Relaxed structures from a DFT study of the reaction SiH2Cl2(g) + Cl* → H* + SiHCl3(g) (exchange with a surface group; the two bonds swap partners) at a surface Ge atom on Cl-covered Ge(111)

They can include metastable forms and reference structures, such as a clean host or a free molecule. Learned potentials proposed many of the starting structures, and made any amorphous part.

A slab (Cl11Ge72H11Si), relaxed in r2SCAN+rVV10 with the first 27 atoms held:
95
Lattice="12.0007 0 0 -6.0004 10.3929 0 0 0 32.5" pbc="T T F"
H 0 0 6
H 4 0 6
H 8.001 0 6
H -2 3.464 6
H 2 3.464 6
H 6 3.464 6
H -4 6.929 6
H 0 6.929 6
H 4 6.929 6
Ge 0 0 7.54
Ge 4 0 7.54
Ge 8.001 0 7.54
Ge -2 3.464 7.54
Ge 2 3.464 7.54
Ge 6 3.464 7.54
Ge -4 6.929 7.54
Ge 0 6.929 7.54
Ge 4 6.929 7.54
Ge 0 2.309 8.357
Ge 4 2.309 8.357
Ge 8.001 2.309 8.357
Ge -2 5.774 8.357
Ge 2 5.774 8.357
Ge 6 5.774 8.357
Ge -4 9.238 8.357
Ge 0 9.238 8.357
Ge 4 9.238 8.357
Ge 0.003 2.308 10.794
Ge 4.003 2.308 10.794
Ge 8.003 2.307 10.794
Ge -1.997 5.772 10.794
Ge 2.003 5.772 10.794
Ge 6.003 5.772 10.794
Ge -3.997 9.236 10.794
Ge 0.003 9.236 10.794
Ge 4.003 9.236 10.794
Ge 2.005 1.151 11.612
Ge 6.004 1.152 11.611
Ge 10.005 1.152 11.612
Ge 0.004 4.616 11.611
Ge 4.005 4.616 11.611
Ge 8.005 4.616 11.612
Ge -1.996 8.081 11.611
Ge 2.004 8.08 11.611
Ge 6.005 8.081 11.611
Ge 2.008 1.15 14.058
Ge 6.006 1.15 14.057
Ge 10.008 1.151 14.058
Ge 0.007 4.615 14.057
Ge 4.007 4.615 14.057
Ge 8.007 4.615 14.058
Ge -1.994 8.08 14.058
Ge 2.007 8.079 14.057
Ge 6.008 8.079 14.057
Ge -1.991 3.459 14.88
Ge 2.009 3.458 14.878
Ge 6.009 3.458 14.878
Ge -3.992 6.923 14.879
Ge 0.007 6.924 14.878
Ge 4.009 6.924 14.876
Ge -5.991 10.388 14.879
Ge -1.991 10.388 14.884
Ge 2.008 10.388 14.878
Ge -1.99 3.458 17.331
Ge 2.011 3.458 17.327
Ge 6.011 3.458 17.328
Ge -3.989 6.923 17.33
Ge 0.01 6.924 17.327
Ge 4.01 6.922 17.325
Ge -5.989 10.388 17.33
Ge -1.988 10.388 17.337
Ge 2.01 10.388 17.328
Ge 0.013 2.303 18.108
Ge 4.012 2.305 18.112
Ge 8.012 2.303 18.109
Ge -1.987 5.767 18.107
Ge 2.011 5.767 18.102
Ge 6.011 5.767 18.103
Ge -3.989 9.231 18.11
Ge 0.014 9.23 18.112
Ge 4.012 9.231 18.102
Cl 0.019 2.302 20.263
Cl 4.016 2.318 20.266
Cl 8.013 2.3 20.264
Cl -1.981 5.767 20.262
Cl 2.017 5.767 20.254
Cl 6.006 5.755 20.259
Cl -3.991 9.226 20.266
Cl 0.029 9.222 20.267
Cl 4.004 9.225 20.257
H 5.113 7.508 22.757
Cl 3.927 4.941 23.268
Cl 2.308 7.873 23.264
Si 4.084 6.942 23.646
H 4.403 7.12 25.072

A slab (Cl11Ge72H11Si), relaxed in r2SCAN+rVV10 with the first 27 atoms held:
95
Lattice="12.0007 0 0 -6.0004 10.3929 0 0 0 32.5" pbc="T T F"
H 0 0 6
H 4 0 6
H 8.001 0 6
H -2 3.464 6
H 2 3.464 6
H 6 3.464 6
H -4 6.929 6
H 0 6.929 6
H 4 6.929 6
Ge 0 0 7.54
Ge 4 0 7.54
Ge 8.001 0 7.54
Ge -2 3.464 7.54
Ge 2 3.464 7.54
Ge 6 3.464 7.54
Ge -4 6.929 7.54
Ge 0 6.929 7.54
Ge 4 6.929 7.54
Ge 0 2.309 8.357
Ge 4 2.309 8.357
Ge 8.001 2.309 8.357
Ge -2 5.774 8.357
Ge 2 5.774 8.357
Ge 6 5.774 8.357
Ge -4 9.238 8.357
Ge 0 9.238 8.357
Ge 4 9.238 8.357
Ge -0.001 2.308 10.795
Ge 3.999 2.308 10.795
Ge 8 2.308 10.796
Ge -2.001 5.772 10.795
Ge 2 5.773 10.795
Ge 6 5.772 10.795
Ge -4.001 9.237 10.794
Ge -0.001 9.237 10.795
Ge 4 9.237 10.795
Ge 2 1.152 11.612
Ge 6.001 1.152 11.613
Ge 10.002 1.152 11.613
Ge 0.001 4.617 11.612
Ge 4.001 4.617 11.613
Ge 8.001 4.617 11.613
Ge -2 8.081 11.612
Ge 2.001 8.081 11.612
Ge 6.001 8.081 11.613
Ge 2 1.151 14.059
Ge 6.001 1.151 14.059
Ge 10.002 1.151 14.06
Ge 0.001 4.615 14.059
Ge 4.002 4.615 14.06
Ge 8.002 4.616 14.06
Ge -1.999 8.08 14.058
Ge 2.002 8.08 14.058
Ge 6.002 8.081 14.06
Ge -1.997 3.46 14.882
Ge 2.003 3.459 14.881
Ge 6.003 3.459 14.881
Ge -3.998 6.925 14.881
Ge 0.003 6.924 14.878
Ge 4.004 6.924 14.881
Ge -5.998 10.389 14.886
Ge -1.999 10.388 14.879
Ge 2.003 10.388 14.88
Ge -1.997 3.46 17.332
Ge 2.003 3.459 17.332
Ge 6.002 3.459 17.332
Ge -3.997 6.923 17.332
Ge 0.002 6.922 17.327
Ge 4.004 6.925 17.331
Ge -5.995 10.389 17.339
Ge -1.997 10.387 17.329
Ge 2.004 10.389 17.33
Ge 0.004 2.307 18.115
Ge 4.004 2.302 18.11
Ge 8.004 2.304 18.108
Ge -1.996 5.769 18.11
Ge 2.005 5.769 18.106
Ge 6.005 5.769 18.109
Ge -3.993 9.231 18.114
Ge 0.005 9.231 18.104
Ge 4.004 9.233 18.112
Cl 0.006 2.315 20.27
Cl 4.006 2.294 20.266
Cl 8.003 2.296 20.264
Cl -1.982 5.769 20.263
Cl 2.002 5.758 20.261
Cl 6.006 5.767 20.264
Cl -3.979 9.223 20.269
Cl -0.007 9.226 20.26
Cl 3.999 9.227 20.268
H 1.19 7.666 22.806
Cl 0.178 5.02 23.301
Cl -1.632 7.836 23.335
Si 0.206 7.023 23.695
H 0.522 7.21 25.121
